Relaxed surfaces of In4NiSn4 (Cmmm)

Miller indices refer to the conventional cell with roughly a = 4.3 Å, b = 23.6 Å, c = 4.4 Å. A slab's termination, or an adsorbate's site, needn't be the most stable one. Unless it was free, the lattice is the bulk crystal's, which may come from another functional.

A (010) slab (8 In, 2 Ni and 8 Sn atoms), relaxed in r2SCAN+rVV10 with the first 9 atoms held:
18
Lattice="4.3438 0 0 0 4.3117 0 0 0 35.4948" pbc="T T F"
In 2.172 2.156 13.32
Sn 0 0 13.389
Ni 2.172 0 14.917
Sn 0 0 16.446
In 2.172 2.156 16.514
In 0 2.156 18.981
Sn 2.172 0 19.724
Sn 2.172 2.156 21.921
In 0 0 22.665
In 0 0 7.467
Sn 2.172 2.156 7.698
Sn 2.172 0 9.979
In 0 2.156 10.865
In 2.172 0 24.985
Sn 0 2.156 25.449
Ni 2.172 2.156 26.742
In 2.172 0 28.165
Sn 0 2.156 28.507

A (010) slab (8 In, 2 Ni and 8 Sn atoms), relaxed in r2SCAN+rVV10:
18
Lattice="4.3438 0 0 0 4.3117 0 0 0 35.7643" pbc="T T F"
Sn 2.172 0 7.668
In 0 2.156 7.736
Sn 0 0 10.383
In 2.172 2.156 10.416
Ni 2.172 0 12.008
Sn 0 0 13.497
In 2.172 2.156 13.615
In 0 2.156 16.04
Sn 2.172 0 16.784
Sn 2.172 2.156 18.981
In 0 0 19.724
In 2.172 0 22.15
Sn 0 2.156 22.268
Ni 2.172 2.156 23.757
In 2.172 0 25.348
Sn 0 2.156 25.382
In 0 0 28.029
Sn 2.172 2.156 28.097

A (151) slab (20 In, 5 Ni and 20 Sn atoms), relaxed in r2SCAN+rVV10 with the first 9 atoms held:
45
Lattice="6.1204 0 0 1.4732 14.0719 0 0 0 25.5199" pbc="T T F"
Sn 4.511 7.106 12.307
In 1.45 7.163 12.344
In 6.029 10.065 12.401
Sn 4.488 13.365 12.715
Ni 6.052 4.991 12.76
Sn 2.969 10.689 12.805
In 7.548 13.989 13.119
In 4.533 2.819 13.176
Sn 1.473 2.876 13.213
Sn 4.788 10.115 6.65
In 1.804 10.274 7.156
Sn 5.416 12.953 7.288
In 3.1 1.93 7.64
Ni 6.227 8.36 7.732
In 2.375 13.292 7.744
Sn 1.621 6.296 7.905
In 4.536 6.425 7.897
Sn 6.089 3.688 8.098
In 4.51 8.987 9.625
Sn 1.504 8.785 9.807
Sn 0.791 1.377 9.947
Sn 4.742 11.969 9.987
Ni 3.038 6.764 10.235
In 1.649 12.049 10.432
In 3.885 1.385 10.584
In 1.498 4.61 10.601
Sn 4.519 4.607 10.576
Sn 1.465 5.375 14.944
In 4.486 5.372 14.919
In 2.099 8.597 14.935
In 5.808 12.005 15.088
Ni 2.946 3.218 15.284
Sn 2.715 12.085 15.533
Sn 5.193 8.605 15.573
Sn 4.479 1.197 15.713
In 1.474 0.995 15.895
Sn 6.016 6.294 17.422
In 1.448 3.557 17.622
Sn 4.363 3.686 17.615
Ni 5.877 1.622 17.788
In 5.083 10.762 17.776
In 2.884 8.052 17.88
Sn 2.041 11.1 18.232
In 5.654 13.78 18.363
Sn 2.669 13.939 18.87

A (130) slab (12 In, 3 Ni and 12 Sn atoms), relaxed in r2SCAN+rVV10:
27
Lattice="4.3438 0 0 0 13.4655 0 0 0 24.8496" pbc="T T F"
In 2.172 3.804 7.618
Sn 0 0.221 7.764
Sn 2.172 8.603 7.983
In 0 6.062 8.204
In 0 10.605 8.443
Ni 2.172 1.384 8.823
Sn 0 2.604 9.592
In 2.172 12.42 9.705
Sn 2.172 5.356 10.45
Sn 2.172 8.278 10.833
In 2.172 1.465 11.477
Sn 0 11.171 11.59
In 0 4.167 12.328
Ni 2.172 12.43 12.425
In 0 7.227 12.521
Sn 0 0.224 13.259
In 2.172 9.93 13.373
Sn 2.172 3.117 14.017
Sn 2.172 6.038 14.399
In 2.172 12.44 15.145
Sn 0 8.791 15.258
Ni 2.172 10.011 16.026
In 0 0.789 16.407
In 0 5.333 16.646
Sn 2.172 2.791 16.867
Sn 0 11.173 17.086
In 2.172 7.59 17.231

A (001) slab (24 In, 6 Ni and 24 Sn atoms), relaxed in r2SCAN+rVV10 with the first 18 atoms held:
54
Lattice="8.6233 0 0 2.1558 11.8106 0 0 0 25.1996" pbc="T T F"
Ni 2.156 0 11.514
Ni 6.468 0 11.514
In 4.312 1.597 11.514
In 8.623 1.597 11.514
Sn 2.156 4.807 11.514
Sn 6.468 4.807 11.514
Sn 4.312 7.004 11.514
Sn 8.623 7.004 11.514
In 2.156 10.214 11.514
In 6.468 10.214 11.514
Sn 2.156 1.529 13.686
Sn 6.468 1.529 13.686
In 4.312 4.063 13.686
In 8.623 4.063 13.686
In 2.156 7.747 13.686
In 6.468 7.747 13.686
Sn 4.312 10.282 13.686
Sn 8.623 10.282 13.686
Sn 3.878 10.179 6.368
Sn 1.466 3.339 6.685
In 6.565 11.321 6.72
In 7.097 3.472 6.819
In 8.454 0.567 6.867
In 4.249 2.634 6.997
Sn 8.049 8.731 7.173
Ni 2.274 0.951 7.418
Ni 6.176 1.122 7.574
In 1.698 5.75 8.557
Sn 7.398 5.955 8.585
In 2.187 8.656 8.768
In 4.539 5.025 8.967
Sn 8.619 10.92 9.14
Sn 4.259 10.943 9.203
In 5.837 8.397 9.265
Sn 2.106 2.288 9.619
Sn 6.461 2.313 9.746
Sn 6.638 5.301 15.488
Ni 2.159 0.009 15.837
Sn 2.171 4.341 15.792
In 6.479 10.132 15.819
Ni 8.645 11.735 15.811
In 8.606 1.435 15.903
In 4.357 1.454 15.876
In 2.173 10.232 16.192
Sn 2.295 7.192 16.548
In 5.269 7.591 17.039
In 4.646 4.183 17.673
Sn 8.194 6.687 17.746
In 8.513 3.786 17.939
Sn 2.261 1.802 17.988
Sn 6.415 1.628 18.065
Sn 4.71 10.589 18.173
Sn 8.249 10.564 18.204
In 2.11 8.861 19.123
